Relaxed structures from a DFT study of the Σ3 (110) twist grain boundary in bcc W

They can include metastable forms and reference structures, such as a clean host or a free molecule. Learned potentials proposed many of the starting structures, and made any amorphous part.

One form of the boundary (W39), relaxed in r2SCAN:
39
Lattice="7.7624 0 -0.0049 0 2.7444 0.0031 3.9019 -0.0497 29.2896" pbc="T T T"
W 3.881 0 0
W 6.471 0.913 0
W 1.273 1.864 0.002
W 7.763 0 2.246
W 2.586 0.917 2.24
W 5.177 1.827 2.24
W 3.881 0.001 4.461
W 6.472 0.915 4.481
W 1.291 1.829 4.481
W 2.597 0.927 6.689
W 5.167 1.819 6.69
W 7.763 -0.002 6.762
W 3.882 -0.007 9.001
W 1.287 0.917 9.076
W 6.478 1.809 9.076
W 7.763 -0.009 11.302
W 5.173 0.906 11.286
W 2.591 1.821 11.286
W 3.882 -0.009 13.517
W 9.058 0.908 13.527
W 6.469 1.819 13.526
W 7.764 -0.008 15.772
W 5.177 0.908 15.766
W 2.588 1.82 15.766
W 3.882 -0.008 17.987
W 9.054 0.906 18.006
W 6.473 1.821 18.006
W 5.168 0.918 20.216
W 10.359 1.811 20.216
W 7.764 -0.01 20.288
W 3.883 -0.015 22.527
W 6.479 0.909 22.602
W 9.049 1.8 22.603
W 7.764 -0.018 24.828
W 10.355 0.898 24.811
W 5.174 1.812 24.811
W 3.883 -0.017 27.043
W 6.469 0.9 27.052
W 9.06 1.81 27.052

One form of the boundary (W39), relaxed in r2SCAN:
39
Lattice="7.7624 0 -0.0066 0 2.7444 0.0009 3.9063 1.7956 29.2898" pbc="T T T"
W 3.881 0 0
W 6.468 0.916 0
W 1.27 1.838 0.003
W 2.589 0.912 2.24
W 5.175 1.829 2.247
W 7.761 2.747 2.24
W 6.466 0.914 4.481
W 1.294 1.83 4.465
W 3.884 2.744 4.481
W 2.579 0.903 6.69
W 7.772 2.756 6.69
W 5.174 1.827 6.764
W 1.295 1.821 9.003
W 3.89 0.893 9.078
W 6.46 2.744 9.077
W 7.765 0.903 11.286
W 5.175 1.819 11.302
W 2.585 2.734 11.286
W 3.879 0.899 13.527
W 9.057 1.819 13.52
W 6.47 2.735 13.526
W 5.173 1.814 15.766
W 2.586 2.731 15.772
W 7.765 3.65 15.766
W 9.059 1.816 18.006
W 6.468 2.731 17.991
W 3.878 3.646 18.007
W 5.183 1.805 20.216
W 7.753 3.656 20.215
W 10.349 2.728 20.289
W 6.469 2.722 22.528
W 3.872 1.793 22.602
W 9.064 3.647 22.602
W 7.76 1.805 24.812
W 10.35 2.72 24.828
W 5.178 3.635 24.811
W 6.469 2.72 27.046
W 3.883 1.803 27.052
W 9.054 3.637 27.053

The boundary's supercell (W156), relaxed in r2SCAN:
156
Lattice="7.7624 5.4888 0 -7.7624 5.4888 0 3.8835 -0.0171 29.2921" pbc="T T T"
W -1.291 0.914 0
W 1.291 1.83 0
W -3.881 2.744 0
W 3.881 2.744 0
W -1.291 3.659 0
W -6.471 4.575 0
W 1.291 4.575 0
W -3.881 5.489 0
W 3.881 5.489 0
W -1.291 6.403 0
W 1.291 7.319 0
W -1.291 9.147 0
W 0.001 2.745 2.247
W 2.586 3.661 2.24
W -2.585 4.572 2.24
W 5.178 4.571 2.24
W 0.001 5.49 2.247
W 7.763 5.49 2.247
W -5.176 6.405 2.24
W 2.587 6.405 2.24
W -2.585 7.316 2.24
W 5.178 7.316 2.239
W 0.001 8.234 2.247
W 2.587 9.15 2.24
W 1.292 1.83 4.482
W 3.881 2.745 4.464
W -1.29 3.66 4.481
W 1.292 4.574 4.482
W -3.881 5.49 4.463
W 3.882 5.49 4.463
W -1.29 6.404 4.481
W 6.473 6.404 4.481
W 1.292 7.319 4.482
W 3.882 8.234 4.463
W -1.29 9.148 4.481
W 1.291 10.063 4.482
W 2.6 3.673 6.69
W -2.595 4.561 6.689
W 5.167 4.561 6.689
W -5.163 6.416 6.69
W 2.6 6.416 6.689
W -2.595 7.306 6.69
W 5.167 7.306 6.689
W 2.6 9.162 6.689
W 0.001 2.743 6.766
W 0.001 5.488 6.765
W 7.763 5.488 6.765
W 0.001 8.232 6.765
W 3.884 2.741 9.006
W -3.879 5.485 9.006
W 3.884 5.485 9.006
W 3.884 8.229 9.005
W 1.287 0.921 9.076
W -1.284 1.811 9.076
W 1.287 3.665 9.076
W -1.284 4.556 9.076
W 6.479 4.556 9.077
W 1.287 6.41 9.075
W -1.284 7.3 9.076
W 1.287 9.154 9.075
W 2.592 1.824 11.286
W 0.002 2.738 11.302
W -2.588 3.652 11.286
W 5.174 3.652 11.287
W 2.592 4.568 11.286
W 0.002 5.482 11.302
W 7.764 5.483 11.303
W -2.588 6.397 11.286
W 5.174 6.397 11.286
W 2.592 7.313 11.286
W 0.002 8.227 11.302
W 2.592 10.057 11.286
W 1.295 0.909 13.527
W 3.882 2.736 13.519
W 1.295 3.654 13.527
W -1.293 4.564 13.527
W 6.47 4.564 13.527
W -3.88 5.48 13.518
W 3.882 5.48 13.519
W 1.295 6.398 13.527
W -1.292 7.308 13.527
W 6.47 7.308 13.527
W 3.882 8.225 13.518
W 1.295 9.143 13.527
W 2.589 1.818 15.765
W 0.001 2.736 15.774
W -2.586 3.652 15.765
W 5.176 3.652 15.765
W 2.589 4.562 15.765
W 0.001 5.48 15.773
W 7.764 5.48 15.774
W -2.586 6.397 15.765
W 5.176 6.397 15.765
W 2.589 7.307 15.765
W 0.001 8.225 15.774
W 2.589 10.051 15.765
W 1.292 0.904 18.006
W 3.881 2.733 17.99
W 1.292 3.648 18.006
W -1.291 4.564 18.006
W 6.472 4.564 18.006
W -3.881 5.478 17.99
W 3.881 5.478 17.99
W 1.292 6.392 18.006
W -1.291 7.308 18.005
W 6.471 7.308 18.006
W 3.881 8.222 17.99
W 1.292 9.137 18.006
W 2.596 1.807 20.217
W 5.167 3.661 20.216
W 2.596 4.55 20.217
W -2.596 6.405 20.215
W 5.167 6.405 20.216
W 2.596 7.295 20.216
W 5.167 9.149 20.216
W 2.596 10.039 20.216
W 0 2.731 20.287
W 0 5.475 20.286
W 7.763 5.476 20.287
W 0 8.22 20.286
W 3.882 2.728 22.527
W -3.88 5.472 22.527
W 3.882 5.473 22.527
W 3.882 8.217 22.526
W 1.284 1.799 22.603
W -1.284 3.654 22.603
W 6.479 3.655 22.603
W 1.284 4.544 22.603
W 9.046 4.545 22.602
W -1.284 6.399 22.603
W 6.479 6.399 22.603
W 1.283 7.288 22.602
W 2.592 0.898 24.81
W 5.173 1.812 24.811
W 0.002 2.727 24.829
W 2.592 3.642 24.81
W -2.589 4.556 24.811
W 5.173 4.556 24.811
W 0.002 5.471 24.829
W 7.764 5.471 24.829
W 2.592 6.387 24.81
W 5.173 7.301 24.811
W 0.002 8.215 24.828
W 2.592 9.131 24.81
W 3.882 2.727 27.045
W -3.88 5.471 27.045
W 3.882 5.471 27.045
W 3.882 8.216 27.045
W 1.297 1.811 27.052
W -1.294 3.645 27.053
W 6.468 3.644 27.053
W 1.297 4.555 27.052
W 9.059 4.555 27.052
W -1.294 6.389 27.052
W 6.468 6.389 27.053
W 1.297 7.3 27.052
